Relaxed structures from a DFT study of Zr on Cl's site in free-standing monolayer ZrNCl (β)

They can include metastable forms and reference structures, such as a clean host or a free molecule. Learned potentials proposed many of the starting structures, and made any amorphous part.

A slab (Cl53N54Zr55, charge +1, net moment 2 μB), relaxed in r2SCAN+rVV10:
162
Lattice="16.2167 9.3627 0 -16.2167 9.3627 0 0 0 22" pbc="T T F"
Cl -0.014 2.073 7.53
Cl 3.586 2.077 7.511
Cl 1.789 5.189 7.511
Cl 5.428 5.215 7.485
Cl -10.837 8.317 7.53
Cl -7.204 8.305 7.529
Cl -0.019 8.304 7.529
Cl 3.612 8.346 7.498
Cl 7.248 8.357 7.522
Cl -8.985 11.439 7.498
Cl -5.37 11.435 7.531
Cl 1.787 11.456 7.529
Cl 5.415 11.479 7.531
Cl -7.158 14.583 7.522
Cl -9.039 5.22 7.559
Cl -5.403 5.175 7.566
Cl -1.818 5.167 7.572
Cl -3.595 8.283 7.554
Cl 14.409 8.333 7.576
Cl 10.876 8.36 7.592
Cl -1.801 11.409 7.559
Cl 12.618 11.434 7.575
Cl 9.046 11.469 7.578
Cl -3.563 14.585 7.579
Cl -0.022 14.581 7.567
Cl 3.573 14.593 7.555
Cl 1.763 17.689 7.574
Zr 1.806 1.056 9.333
Zr 0.016 4.158 9.332
Zr 3.64 4.183 9.279
Zr 7.236 4.178 9.291
Zr -9.042 7.292 9.341
Zr -5.438 7.281 9.33
Zr 1.831 7.302 9.286
Zr 5.434 7.299 9.291
Zr 9.033 7.297 9.336
Zr -10.78 10.419 9.286
Zr -7.19 10.407 9.31
Zr -3.594 10.379 9.35
Zr -0.008 10.371 9.341
Zr 3.616 10.417 9.31
Zr 7.211 10.426 9.336
Zr 14.408 10.4 9.328
Zr -5.384 13.517 9.336
Zr 1.784 13.498 9.331
Zr 5.389 13.545 9.35
Zr -7.214 4.173 9.364
Zr -3.613 4.151 9.387
Zr -1.804 7.247 9.36
Zr 12.623 7.291 9.406
Zr 10.823 10.409 9.405
Zr -1.795 13.514 9.365
Zr -0.014 16.644 9.388
Zr 3.572 16.661 9.361
N 3.625 6.259 9.732
N -10.786 12.495 9.732
N -0.036 0.026 9.809
N -1.798 3.078 9.807
N 1.816 3.13 9.771
N -7.246 6.249 9.8
N -3.628 6.228 9.813
N 0.027 6.236 9.774
N 7.23 6.256 9.752
N -1.806 9.295 9.825
N -12.605 9.39 9.775
N -8.992 9.368 9.764
N -5.399 9.354 9.784
N 1.815 9.376 9.764
N 5.414 9.374 9.763
N 9.014 9.383 9.807
N -0.014 12.448 9.8
N -7.194 12.486 9.763
N -3.584 12.465 9.806
N 3.599 12.495 9.784
N 7.2 12.511 9.805
N -5.386 15.599 9.808
N 1.778 15.592 9.814
N 5.344 15.635 9.825
N -5.387 3.128 9.856
N 12.673 9.398 9.898
N -1.786 15.618 9.856
N 3.632 4.178 11.444
N 0.037 4.209 11.539
N -9.04 7.291 11.511
N -5.454 7.305 11.499
N 1.864 7.301 11.455
N 5.425 7.301 11.46
N 9.002 7.278 11.493
N -14.355 10.412 11.541
N -10.764 10.448 11.456
N -7.207 10.406 11.483
N -3.584 10.367 11.519
N -0.008 10.373 11.511
N 3.606 10.403 11.483
N 7.203 10.418 11.501
N -8.983 13.532 11.461
N -5.396 13.513 11.501
N -1.804 13.508 11.534
N 1.796 13.471 11.5
N 8.993 13.531 11.533
N 5.384 13.56 11.519
N -3.555 4.166 11.639
N -1.807 7.17 11.587
N 10.788 10.429 11.569
N -3.593 16.613 11.57
N 0.029 16.686 11.641
N 3.504 16.698 11.588
Zr -1.746 3.169 11.925
Zr 1.868 3.16 11.906
Zr 5.442 3.157 11.908
Zr 7.213 6.245 11.924
Zr -3.687 6.268 11.933
Zr 0.099 6.283 11.897
Zr 3.653 6.256 11.908
Zr -16.149 9.389 11.927
Zr -12.528 9.429 11.898
Zr -8.996 9.378 11.938
Zr 1.821 9.367 11.937
Zr 5.408 9.37 11.935
Zr -7.2 12.483 11.936
Zr 1.782 15.521 11.934
Zr -5.441 3.147 12.008
Zr -10.848 6.271 11.984
Zr -7.246 6.256 11.966
Zr -1.795 9.317 11.984
Zr -5.417 9.376 11.955
Zr 8.981 9.36 11.969
N 14.376 10.382 11.97
Zr -0.008 12.444 11.966
Zr -3.608 12.455 11.969
Zr 3.609 12.468 11.955
Zr 7.18 12.495 11.968
Zr -5.423 15.583 11.969
Zr -1.798 15.562 12.009
Zr 12.523 9.312 12.06
Cl 3.626 2.115 13.731
Cl 1.841 5.204 13.731
Cl 5.415 5.208 13.725
Cl 3.617 8.315 13.731
Cl 7.184 8.319 13.745
Cl -9.009 11.46 13.731
Cl -7.223 14.546 13.745
Cl -9.041 5.229 13.771
Cl -5.402 5.216 13.801
Cl -7.225 8.337 13.758
Cl -3.607 8.273 13.774
Cl 0.028 8.266 13.766
Cl 10.696 8.256 13.791
Cl -10.847 8.376 13.767
Cl -5.411 11.426 13.76
Cl -1.795 11.403 13.771
Cl 1.805 11.421 13.758
Cl 5.388 11.448 13.76
Cl 8.952 11.463 13.779
Cl -3.616 14.506 13.78
Cl 0.014 14.561 13.802
Cl 3.559 14.586 13.774
Cl 14.036 8.16 14.141
Cl 12.279 11.197 14.142
Zr -1.42 1.265 14.228
Cl -1.266 3.775 14.51
Cl -15.386 9.513 14.515

A slab (Cl53N54Zr55, charge +1, net moment 4 μB), relaxed in r2SCAN+rVV10:
162
Lattice="16.2167 9.3627 0 -16.2167 9.3627 0 0 0 22" pbc="T T F"
Cl 0.006 2.084 7.505
Cl 3.609 2.086 7.513
Cl -5.42 5.208 7.505
Cl -1.804 5.204 7.509
Cl 1.808 5.204 7.514
Cl 5.422 5.211 7.52
Cl 9.027 5.216 7.53
Cl -10.825 8.333 7.521
Cl -7.22 8.332 7.515
Cl -3.608 8.316 7.516
Cl 0.002 8.305 7.521
Cl 3.614 8.32 7.521
Cl 7.228 8.331 7.53
Cl 10.822 8.329 7.528
Cl 14.405 8.315 7.512
Cl -5.408 11.444 7.519
Cl -1.804 11.424 7.513
Cl 1.804 11.428 7.515
Cl 5.405 11.441 7.519
Cl 9.005 11.442 7.516
Cl 12.602 11.439 7.512
Cl -9.006 11.454 7.521
Cl -0.001 14.549 7.504
Cl -3.607 14.561 7.516
Cl 3.596 14.564 7.516
Cl 7.189 14.572 7.513
Cl 1.803 17.682 7.509
Zr -1.799 1.042 9.304
Zr 1.802 1.046 9.3
Zr -7.233 4.175 9.296
Zr -3.623 4.169 9.292
Zr 0.005 4.159 9.3
Zr 3.621 4.171 9.306
Zr 7.22 4.171 9.318
Zr -12.624 7.287 9.314
Zr -9.026 7.294 9.311
Zr -5.419 7.287 9.306
Zr -1.803 7.27 9.314
Zr 1.809 7.275 9.315
Zr 5.42 7.288 9.318
Zr 9.027 7.293 9.328
Zr -10.815 10.413 9.315
Zr -7.211 10.41 9.314
Zr -3.608 10.39 9.311
Zr 0.002 10.383 9.311
Zr 3.608 10.397 9.314
Zr 7.212 10.409 9.319
Zr 10.815 10.414 9.316
Zr -5.398 13.526 9.319
Zr -1.803 13.496 9.296
Zr 1.799 13.51 9.305
Zr 5.392 13.527 9.311
Zr -3.593 16.643 9.316
Zr -0.003 16.625 9.292
N -1.811 3.125 9.74
N -0.002 18.716 9.74
N -5.43 3.134 9.758
N 1.813 3.128 9.761
N 5.417 3.129 9.773
N -3.614 6.239 9.766
N 0.003 6.223 9.777
N 3.616 6.248 9.773
N -7.225 6.254 9.764
N 7.227 6.253 9.782
N -1.804 9.345 9.773
N 1.808 9.35 9.774
N -12.628 9.375 9.777
N -9.018 9.375 9.774
N -5.414 9.362 9.77
N 5.416 9.366 9.777
N 9.03 9.379 9.789
N 12.621 9.367 9.779
N -7.199 12.491 9.777
N -3.607 12.47 9.769
N 0.001 12.463 9.764
N 3.598 12.478 9.77
N 7.194 12.488 9.769
N -5.382 15.615 9.789
N -1.803 15.578 9.758
N 1.794 15.597 9.766
N 5.388 15.612 9.773
N -1.789 1.048 11.512
N 1.782 1.056 11.498
N 0.004 4.137 11.498
N -7.231 4.177 11.47
N -3.634 4.159 11.479
N 3.616 4.168 11.479
N 7.216 4.169 11.488
N -9.026 7.292 11.481
N -5.416 7.281 11.478
N -1.806 7.257 11.49
N 1.804 7.267 11.489
N 5.417 7.286 11.488
N 9.03 7.294 11.497
N -10.824 10.413 11.489
N -7.212 10.408 11.484
N -3.604 10.389 11.481
N 0 10.384 11.481
N 3.605 10.397 11.484
N 7.219 10.409 11.49
N 10.843 10.436 11.51
N -5.395 13.531 11.49
N -1.8 13.496 11.47
N 1.795 13.515 11.478
N 5.393 13.531 11.482
N -0.017 16.62 11.479
N -3.559 16.656 11.51
N 3.58 16.654 11.49
Zr 1.822 3.133 11.912
Zr 5.416 3.132 11.939
Zr -5.446 3.157 11.908
Zr -1.817 3.158 11.887
Zr -3.624 6.246 11.931
Zr 0.006 6.237 11.94
Zr 3.618 6.246 11.939
Zr 7.221 6.25 11.945
Zr -7.227 6.257 11.931
Zr -1.804 9.348 11.938
Zr -12.615 9.371 11.94
Zr -9.016 9.372 11.94
Zr -5.413 9.363 11.937
Zr 1.806 9.353 11.94
Zr 5.412 9.366 11.943
Zr 12.615 9.364 11.921
Zr -7.201 12.488 11.943
Zr -3.605 12.466 11.936
Zr 0.003 12.46 11.931
Zr 3.6 12.477 11.937
Zr 7.191 12.492 11.936
Zr -1.791 15.551 11.908
Zr 1.796 15.585 11.931
Zr 5.391 15.611 11.938
Zr 0.024 18.694 11.886
Zr 9.02 9.376 11.951
Zr -5.389 15.607 11.951
Cl -9.019 5.209 13.734
Cl -5.412 5.193 13.736
Cl 5.409 5.203 13.742
Cl -10.828 8.33 13.74
Cl -7.216 8.323 13.736
Cl -3.609 8.307 13.736
Cl -0.002 8.305 13.74
Cl 3.606 8.316 13.74
Cl 7.221 8.332 13.744
Cl 10.838 8.338 13.749
Cl -9.014 11.448 13.74
Cl -5.402 11.441 13.739
Cl -1.801 11.431 13.734
Cl 1.798 11.436 13.736
Cl 5.405 11.448 13.739
Cl 9.029 11.464 13.741
Cl -7.192 14.571 13.744
Cl -3.576 14.571 13.741
Cl -0.01 14.564 13.736
Cl 3.587 14.568 13.736
Cl 3.565 2.085 13.751
Cl -1.789 5.154 13.764
Cl 1.786 5.166 13.751
Cl -14.45 8.358 13.764
Cl -3.479 2.052 13.916
Cl 14.452 8.445 13.915
Zr -0.923 1.547 14.496

A slab (Cl53N54Zr55, charge +2, net moment 3 μB), relaxed in HSE06:
162
Lattice="16.2183 9.3637 0 -16.2183 9.3637 0 0 0 22" pbc="T T F"
Cl -0.01 2.075 7.547
Cl 3.585 2.08 7.527
Cl 1.791 5.186 7.527
Cl 5.435 5.219 7.497
Cl -10.841 8.322 7.548
Cl -7.203 8.307 7.542
Cl -0.016 8.298 7.548
Cl 3.616 8.348 7.51
Cl 7.258 8.363 7.536
Cl -8.982 11.442 7.51
Cl -5.364 11.436 7.546
Cl 1.79 11.457 7.542
Cl 5.42 11.485 7.546
Cl -7.149 14.589 7.536
Cl -9.043 5.227 7.574
Cl -5.4 5.174 7.584
Cl -1.815 5.16 7.594
Cl -3.59 8.277 7.57
Cl 14.414 8.335 7.589
Cl 10.89 8.368 7.613
Cl -1.797 11.404 7.574
Cl 12.623 11.436 7.589
Cl 9.055 11.476 7.595
Cl -3.554 14.589 7.595
Cl -0.021 14.585 7.584
Cl 3.571 14.601 7.57
Cl 1.759 17.697 7.594
Zr 1.804 1.058 9.342
Zr 0.016 4.155 9.342
Zr 3.645 4.185 9.278
Zr 7.245 4.182 9.289
Zr -9.041 7.296 9.341
Zr -5.437 7.284 9.33
Zr 1.839 7.3 9.286
Zr 5.442 7.305 9.289
Zr 9.04 7.3 9.337
Zr -10.779 10.427 9.286
Zr -7.188 10.41 9.309
Zr -0.005 10.371 9.341
Zr 3.619 10.418 9.309
Zr 7.219 10.43 9.336
Zr 14.41 10.4 9.318
Zr -5.378 13.522 9.336
Zr 1.787 13.498 9.331
Zr -3.606 4.147 9.396
Zr -7.216 4.176 9.366
Zr -1.803 7.241 9.365
Zr -12.651 7.303 9.365
Zr 12.634 7.294 9.413
Zr -3.589 10.376 9.351
Zr 10.832 10.416 9.413
Zr -1.793 13.512 9.366
Zr 5.389 13.552 9.351
Zr -0.014 16.652 9.396
N 5.436 3.141 9.731
N 3.636 6.259 9.731
N -0.043 0.033 9.819
N -1.795 3.068 9.819
N 1.818 3.13 9.777
N -3.632 6.223 9.819
N 0.034 6.234 9.779
N -10.879 6.284 9.828
N -7.243 6.25 9.8
N 7.235 6.258 9.75
N -1.799 9.285 9.828
N -12.605 9.397 9.779
N -8.995 9.37 9.763
N -5.397 9.359 9.783
N 1.815 9.373 9.763
N 5.421 9.382 9.761
N 9.028 9.387 9.81
N -7.185 12.488 9.761
N -3.582 12.461 9.806
N -0.011 12.451 9.8
N 3.604 12.495 9.783
N 7.199 12.516 9.806
N -5.378 15.61 9.81
N 1.772 15.592 9.819
N -5.382 3.138 9.864
N 12.682 9.403 9.908
N -1.776 15.619 9.864
N 3.644 4.185 11.43
N 1.865 7.301 11.441
N 5.433 7.301 11.444
N -10.765 10.449 11.441
N -8.981 13.539 11.444
N -7.218 4.175 11.52
N 0.036 4.194 11.539
N -9.046 7.298 11.496
N -5.453 7.3 11.485
N 9.013 7.285 11.479
N -14.37 10.419 11.539
N -7.201 10.411 11.466
N -3.584 10.368 11.504
N -0.005 10.365 11.496
N 3.614 10.407 11.466
N 7.205 10.424 11.486
N -5.391 13.512 11.486
N -1.795 13.51 11.52
N 1.793 13.476 11.485
N 5.385 13.561 11.504
N -3.554 4.169 11.638
N -1.796 7.162 11.577
N -12.715 7.348 11.577
N 10.798 10.427 11.562
N -3.591 16.623 11.562
N 0.031 16.686 11.638
Zr -1.749 3.164 11.932
Zr 1.887 3.17 11.891
Zr 5.453 3.159 11.891
Zr -3.686 6.272 11.921
Zr 0.107 6.279 11.884
Zr 3.66 6.264 11.891
Zr 7.223 6.251 11.907
Zr -16.155 9.388 11.932
Zr -12.529 9.438 11.884
Zr -8.992 9.385 11.92
Zr -5.416 9.375 11.938
Zr 1.829 9.369 11.92
Zr 5.415 9.372 11.917
Zr -7.197 12.488 11.917
Zr 3.609 12.471 11.938
Zr 1.787 15.521 11.921
Zr -5.446 3.146 11.999
Zr -10.849 6.273 11.97
Zr -7.25 6.262 11.951
Zr -1.794 9.317 11.97
Zr 8.984 9.365 11.955
N 14.391 10.39 12.003
Zr -0.004 12.439 11.951
Zr -3.602 12.455 11.952
Zr 7.183 12.501 11.952
Zr -5.418 15.583 11.955
Zr -1.801 15.56 11.999
Zr 12.536 9.318 12.065
Cl 3.629 2.119 13.705
Cl -9.043 5.234 13.743
Cl 1.848 5.205 13.705
Cl 5.423 5.212 13.693
Cl -7.225 8.342 13.729
Cl -3.604 8.272 13.747
Cl 0.034 8.262 13.734
Cl 3.624 8.318 13.702
Cl 7.19 8.324 13.716
Cl -10.848 8.383 13.734
Cl -5.408 11.427 13.728
Cl -1.791 11.4 13.743
Cl 1.809 11.421 13.729
Cl -9.005 11.465 13.702
Cl 5.391 11.452 13.728
Cl -7.217 14.55 13.716
Cl 3.56 14.591 13.747
Cl -5.406 5.223 13.771
Cl 10.699 8.258 13.763
Cl 8.952 11.469 13.754
Cl -3.612 14.503 13.753
Cl 0.018 14.555 13.771
Cl 14.02 8.15 14.148
Cl 12.266 11.188 14.148
Zr -1.458 1.24 14.261
Cl -1.258 3.736 14.503
Cl -15.414 9.528 14.503

A slab (Cl53N54Zr55, charge +2, net moment 1 μB), relaxed in HSE06:
162
Lattice="16.2183 9.3637 0 -16.2183 9.3637 0 0 0 22" pbc="T T F"
Cl -0.017 2.071 7.535
Cl 3.589 2.08 7.52
Cl 1.794 5.19 7.52
Cl 5.43 5.216 7.503
Cl -10.828 8.314 7.538
Cl -7.201 8.305 7.54
Cl -0.016 8.315 7.538
Cl 3.616 8.348 7.51
Cl 7.248 8.358 7.536
Cl -8.982 11.442 7.51
Cl -5.369 11.437 7.547
Cl 1.79 11.46 7.54
Cl 5.418 11.481 7.546
Cl -7.158 14.583 7.536
Cl -9.041 5.221 7.571
Cl -5.403 5.174 7.578
Cl -1.82 5.166 7.582
Cl -3.594 8.282 7.564
Cl 14.411 8.332 7.586
Cl 10.871 8.357 7.598
Cl -1.801 11.409 7.571
Cl 12.619 11.435 7.586
Cl 9.047 11.474 7.588
Cl -3.56 14.583 7.588
Cl -0.022 14.583 7.578
Cl 3.573 14.596 7.564
Cl 1.762 17.689 7.582
Zr 1.813 1.054 9.32
Zr 0.017 4.165 9.32
Zr 3.631 4.177 9.287
Zr 7.236 4.177 9.292
Zr -9.038 7.292 9.337
Zr -5.436 7.282 9.326
Zr 1.837 7.305 9.28
Zr 5.434 7.299 9.292
Zr 9.031 7.295 9.332
Zr -10.776 10.424 9.28
Zr -7.189 10.408 9.31
Zr -3.591 10.378 9.348
Zr -0.006 10.375 9.337
Zr 3.617 10.419 9.31
Zr 7.214 10.426 9.335
Zr 14.398 10.394 9.327
Zr -5.384 13.52 9.335
Zr 1.786 13.5 9.326
Zr 5.39 13.549 9.348
Zr -3.601 4.144 9.389
Zr -7.215 4.174 9.361
Zr -1.806 7.248 9.353
Zr 10.821 10.415 9.395
Zr -1.795 13.513 9.361
Zr -3.59 16.648 9.395
Zr -0.014 16.658 9.389
Zr 3.572 16.661 9.353
N 5.427 3.14 9.734
N 3.63 6.251 9.733
N -0.038 0.055 9.808
N -1.773 3.061 9.808
N 1.798 3.119 9.77
N -7.24 6.247 9.798
N -3.635 6.218 9.81
N -10.875 6.281 9.823
N 0.031 6.257 9.761
N 7.228 6.254 9.753
N -1.8 9.291 9.823
N -12.586 9.384 9.761
N -8.993 9.365 9.762
N -5.397 9.358 9.783
N 1.812 9.378 9.762
N 5.417 9.379 9.764
N 9.023 9.382 9.804
N -7.189 12.486 9.764
N -3.585 12.463 9.805
N -0.012 12.455 9.797
N 3.604 12.496 9.783
N 7.199 12.512 9.805
N -5.384 15.608 9.804
N 1.766 15.592 9.81
N -5.382 3.143 9.855
N 12.649 9.384 9.886
N -1.772 15.616 9.855
N 3.624 4.173 11.434
N 7.226 4.173 11.447
N 1.86 7.306 11.437
N 5.424 7.293 11.447
N -10.763 10.443 11.437
N -7.211 4.173 11.516
N 0.033 4.219 11.501
N -9.045 7.295 11.493
N -5.449 7.293 11.481
N 9.011 7.283 11.475
N -14.35 10.404 11.501
N -7.199 10.409 11.467
N -3.587 10.372 11.502
N -0.007 10.367 11.493
N 3.613 10.41 11.467
N 7.202 10.422 11.486
N 10.794 10.424 11.546
N -5.394 13.511 11.486
N -1.794 13.517 11.516
N 1.789 13.483 11.481
N 5.387 13.556 11.502
N -3.596 16.621 11.546
N -3.554 4.164 11.617
N -1.8 7.171 11.564
N -12.71 7.341 11.564
N 0.027 16.689 11.617
Zr 0.063 0.058 11.92
Zr -1.72 3.147 11.92
Zr 1.835 3.14 11.899
Zr 5.434 3.153 11.893
Zr 7.217 6.247 11.908
Zr -7.248 6.259 11.949
Zr -3.679 6.263 11.915
Zr 0.099 6.283 11.872
Zr 3.646 6.251 11.893
Zr -12.53 9.43 11.872
Zr -8.992 9.382 11.92
Zr -5.414 9.371 11.937
Zr 1.827 9.37 11.92
Zr 5.41 9.367 11.919
N 14.368 10.376 11.892
Zr -0.005 12.442 11.949
Zr -7.204 12.486 11.919
Zr 3.606 12.474 11.937
Zr 1.782 15.531 11.915
Zr -5.434 3.144 11.992
Zr -10.848 6.269 11.966
Zr -1.797 9.32 11.966
Zr 12.528 9.314 12.032
Zr 8.981 9.363 11.952
Zr -3.603 12.46 11.952
Zr 7.187 12.499 11.952
Zr -5.421 15.582 11.952
Zr -1.796 15.57 11.992
Cl 3.618 2.103 13.699
Cl -9.039 5.229 13.74
Cl 1.828 5.203 13.699
Cl 5.414 5.207 13.692
Cl -7.223 8.337 13.726
Cl -3.604 8.271 13.742
Cl 0.028 8.268 13.727
Cl 3.618 8.317 13.702
Cl 7.188 8.321 13.715
Cl -10.847 8.375 13.727
Cl -5.408 11.428 13.725
Cl -1.793 11.406 13.74
Cl 1.806 11.425 13.726
Cl -9.009 11.459 13.702
Cl 5.391 11.451 13.725
Cl 8.966 11.465 13.75
Cl -7.22 14.549 13.715
Cl 3.559 14.592 13.742
Cl -5.401 5.218 13.764
Cl 10.702 8.26 13.754
Cl -3.609 14.517 13.75
Cl 0.017 14.562 13.764
Cl 14.045 8.218 14.093
Cl 12.338 11.176 14.093
Zr -1.311 1.324 14.211
Cl -1.325 3.813 14.497
Cl -15.381 9.431 14.497

A slab (Cl53N54Zr55, charge +1, net moment 2 μB), relaxed in HSE06:
162
Lattice="16.2183 9.3637 0 -16.2183 9.3637 0 0 0 22" pbc="T T F"
Cl -0.019 2.07 7.548
Cl 3.595 2.079 7.516
Cl 1.796 5.194 7.516
Cl 5.429 5.215 7.498
Cl -10.817 8.31 7.531
Cl -7.195 8.305 7.536
Cl -0.013 8.325 7.531
Cl 3.616 8.351 7.505
Cl 7.242 8.355 7.531
Cl -8.98 11.44 7.505
Cl -5.368 11.438 7.542
Cl 1.793 11.464 7.536
Cl 5.42 11.48 7.542
Cl -7.164 14.578 7.531
Cl -9.035 5.218 7.568
Cl -5.402 5.177 7.576
Cl -1.818 5.179 7.576
Cl -3.593 8.29 7.56
Cl 14.409 8.338 7.602
Cl 10.86 8.351 7.593
Cl -1.8 11.415 7.567
Cl 12.624 11.43 7.603
Cl 9.045 11.472 7.585
Cl -3.563 14.581 7.585
Cl -0.02 14.581 7.576
Cl 3.581 14.591 7.559
Cl 1.774 17.684 7.576
Zr 1.815 1.053 9.325
Zr 0.018 4.166 9.325
Zr 3.632 4.178 9.295
Zr 7.234 4.176 9.298
Zr -9.033 7.29 9.342
Zr -5.432 7.282 9.333
Zr 1.837 7.309 9.284
Zr 5.432 7.297 9.298
Zr 9.029 7.293 9.338
Zr -10.772 10.42 9.284
Zr -7.186 10.407 9.315
Zr -0.005 10.38 9.342
Zr 3.618 10.421 9.315
Zr 7.213 10.424 9.341
Zr -5.386 13.519 9.341
Zr 1.789 13.503 9.333
Zr -3.6 4.146 9.398
Zr -7.208 4.171 9.37
Zr -12.639 7.296 9.356
Zr -1.803 7.255 9.356
Zr -3.59 10.384 9.354
Zr 10.819 10.41 9.402
Zr 14.403 10.396 9.39
Zr -1.794 13.52 9.369
Zr 5.396 13.547 9.354
Zr -3.595 16.649 9.402
Zr -0.011 16.657 9.398
N 5.429 3.133 9.732
N 3.627 6.256 9.732
N -0.02 0.032 9.799
N -1.784 3.088 9.799
N 1.806 3.124 9.765
N -7.237 6.247 9.798
N -3.627 6.23 9.808
N -10.865 6.274 9.821
N 0.032 6.264 9.757
N 7.226 6.252 9.752
N -1.801 9.301 9.821
N -12.58 9.38 9.756
N -8.985 9.364 9.761
N -5.394 9.358 9.783
N 1.815 9.385 9.761
N 5.414 9.376 9.765
N 9.011 9.378 9.804
N -7.193 12.485 9.765
N -3.584 12.468 9.806
N -0.01 12.457 9.798
N 3.606 12.498 9.783
N 7.204 12.511 9.806
N -5.393 15.599 9.804
N 1.78 15.592 9.808
N -5.382 3.134 9.855
N 12.637 9.376 9.882
N -1.779 15.62 9.855
N 3.626 4.174 11.437
N 1.867 7.313 11.439
N -10.753 10.445 11.439
N -7.213 4.171 11.522
N 0.043 4.245 11.502
N -9.038 7.293 11.497
N -5.448 7.299 11.486
N 5.423 7.296 11.451
N 9.003 7.278 11.48
N -14.322 10.399 11.502
N -7.198 10.407 11.472
N -3.585 10.374 11.507
N -0.005 10.375 11.497
N 3.612 10.411 11.472
N 7.199 10.42 11.491
N -8.99 13.533 11.451
N -5.397 13.509 11.491
N -1.796 13.516 11.522
N 1.796 13.48 11.486
N 5.39 13.557 11.507
N -3.547 4.169 11.623
N -1.801 7.181 11.567
N -12.702 7.334 11.567
N 10.779 10.428 11.551
N -3.599 16.605 11.551
N 0.035 16.692 11.623
Zr 0.078 0.075 11.911
Zr 1.825 3.134 11.891
Zr -1.698 3.151 11.912
Zr 5.431 3.154 11.891
Zr 3.645 6.247 11.891
Zr 7.213 6.245 11.908
Zr -7.241 6.256 11.949
Zr -3.675 6.262 11.911
Zr 0.102 6.295 11.868
Zr -12.518 9.425 11.867
Zr -8.989 9.38 11.919
Zr -5.412 9.373 11.938
Zr 1.827 9.373 11.919
Zr 5.409 9.367 11.92
N 14.344 10.362 11.865
Zr -0.004 12.449 11.949
Zr -7.204 12.485 11.92
Zr 3.609 12.475 11.938
Zr 1.783 15.534 11.911
Zr -5.425 3.144 11.99
Zr -10.843 6.269 11.965
Zr -1.794 9.324 11.965
Zr 12.522 9.31 12.033
Zr 8.98 9.361 11.951
Zr -3.603 12.463 11.953
Zr 7.19 12.497 11.953
Zr -5.423 15.581 11.951
Zr -1.792 15.577 11.99
Cl 3.625 2.101 13.705
Cl -9.037 5.23 13.749
Cl 1.831 5.209 13.705
Cl 5.414 5.206 13.703
Cl -7.22 8.337 13.736
Cl 0.029 8.274 13.739
Cl 3.618 8.32 13.71
Cl 7.183 8.32 13.724
Cl -10.84 8.372 13.739
Cl -5.407 11.426 13.736
Cl -1.791 11.407 13.749
Cl 1.808 11.427 13.735
Cl -9.006 11.458 13.71
Cl 5.39 11.452 13.736
Cl -7.223 14.545 13.724
Cl 3.562 14.594 13.75
Cl -5.398 5.22 13.775
Cl -3.601 8.272 13.75
Cl 10.69 8.252 13.764
Cl 8.956 11.466 13.758
Cl -3.612 14.508 13.758
Cl 0.02 14.563 13.775
Cl 14.029 8.182 14.102
Cl 12.298 11.179 14.102
Zr -1.376 1.286 14.161
Cl -1.315 3.78 14.502
Cl -15.404 9.453 14.501
